Relaxed surfaces of Fe3Pd4 (I4/mmm)

Miller indices refer to the conventional cell with roughly a = 2.7 Å, c = 26.1 Å. A slab's termination, or an adsorbate's site, needn't be the most stable one. Unless it was free, the lattice is the bulk crystal's, which may come from another functional.

A (001) slab with F added as an adsorbate (1 F, 15 Fe and 20 Pd atoms, net moment 55 μB), relaxed in r2SCAN with the first 20 atoms held:
36
Lattice="2.7204 5.4408 0 -5.4408 2.7204 0 0 0 25.3266" pbc="T T F"
Pd 0 0 5.921
Pd -2.72 2.72 5.921
Pd 0 2.72 5.921
Pd -2.72 5.441 5.921
Pd 0 5.441 5.921
Fe -1.36 1.36 7.69
Fe -4.081 4.081 7.69
Fe -1.36 4.081 7.69
Fe 1.36 4.081 7.69
Fe -1.36 6.801 7.69
Pd 0 0 9.565
Pd -2.72 2.72 9.565
Pd 0 2.72 9.565
Pd -2.72 5.441 9.565
Pd 0 5.441 9.565
Fe -1.36 1.36 11.413
Fe -4.081 4.081 11.413
Fe -1.36 4.081 11.413
Fe 1.36 4.081 11.413
Fe -1.36 6.801 11.413
Pd -2.72 2.722 13.262
Pd 0.002 2.72 13.262
Pd -2.72 5.441 13.264
Pd -0.002 5.441 13.262
Pd 2.72 5.439 13.262
Fe -1.36 1.36 15.11
Fe -4.066 4.058 15.147
Fe -1.337 4.096 15.147
Fe 1.337 4.066 15.147
Fe -1.375 6.824 15.147
Pd -2.712 2.734 16.91
Pd 0.013 2.712 16.91
Pd -2.72 5.441 16.891
Pd -0.013 5.449 16.91
Pd 2.712 5.428 16.91
F -1.36 1.36 18.336

A (001) slab with F added as an adsorbate (1 F, 15 Fe and 20 Pd atoms, net moment 55 μB), relaxed in r2SCAN with the first 20 atoms held:
36
Lattice="2.7204 5.4408 0 -5.4408 2.7204 0 0 0 25.3266" pbc="T T F"
Pd 0 0 5.921
Pd -2.72 2.72 5.921
Pd 0 2.72 5.921
Pd -2.72 5.441 5.921
Pd 0 5.441 5.921
Fe -1.36 1.36 7.69
Fe -4.081 4.081 7.69
Fe -1.36 4.081 7.69
Fe 1.36 4.081 7.69
Fe -1.36 6.801 7.69
Pd 0 0 9.565
Pd -2.72 2.72 9.565
Pd 0 2.72 9.565
Pd -2.72 5.441 9.565
Pd 0 5.441 9.565
Fe -1.36 1.36 11.413
Fe -4.081 4.081 11.413
Fe -1.36 4.081 11.413
Fe 1.36 4.081 11.413
Fe -1.36 6.801 11.413
Pd -0.001 0.002 13.26
Pd -2.72 2.718 13.26
Pd 0 2.721 13.264
Pd -2.72 5.441 13.266
Pd 0 5.441 13.264
Fe -1.36 1.36 15.147
Fe -4.066 4.075 15.134
Fe -1.37 4.057 15.141
Fe 1.37 4.104 15.141
Fe -1.375 6.807 15.134
Pd -2.7 2.711 16.928
Pd 0.014 2.731 16.888
Pd -2.72 5.441 16.903
Pd -0.014 5.431 16.888
Pd 2.7 5.45 16.928
F -4.081 2.72 18.584

A (001) slab (15 Fe and 20 Pd atoms, net moment 55.1 μB), relaxed in r2SCAN with the first 20 atoms held:
35
Lattice="2.7204 5.4408 0 -5.4408 2.7204 0 0 0 25.3266" pbc="T T F"
Pd 0 0 5.921
Pd -2.72 2.72 5.921
Pd 0 2.72 5.921
Pd -2.72 5.441 5.921
Pd 0 5.441 5.921
Fe -1.36 1.36 7.69
Fe -4.081 4.081 7.69
Fe -1.36 4.081 7.69
Fe 1.36 4.081 7.69
Fe -1.36 6.801 7.69
Pd 0 0 9.565
Pd -2.72 2.72 9.565
Pd 0 2.72 9.565
Pd -2.72 5.441 9.565
Pd 0 5.441 9.565
Fe -1.36 1.36 11.413
Fe -4.081 4.081 11.413
Fe -1.36 4.081 11.413
Fe 1.36 4.081 11.413
Fe -1.36 6.801 11.413
Pd 0 0 13.264
Pd -2.72 2.721 13.264
Pd 0 2.72 13.264
Pd -2.72 5.441 13.266
Pd 0 5.441 13.264
Fe -1.36 1.36 15.141
Fe -4.08 4.081 15.141
Fe -1.361 4.082 15.141
Fe 1.361 4.08 15.141
Fe -1.361 6.8 15.141
Pd 0 0.001 16.912
Pd -2.72 2.72 16.912
Pd -0.001 2.72 16.912
Pd -2.72 5.441 16.912
Pd 0.001 5.441 16.912
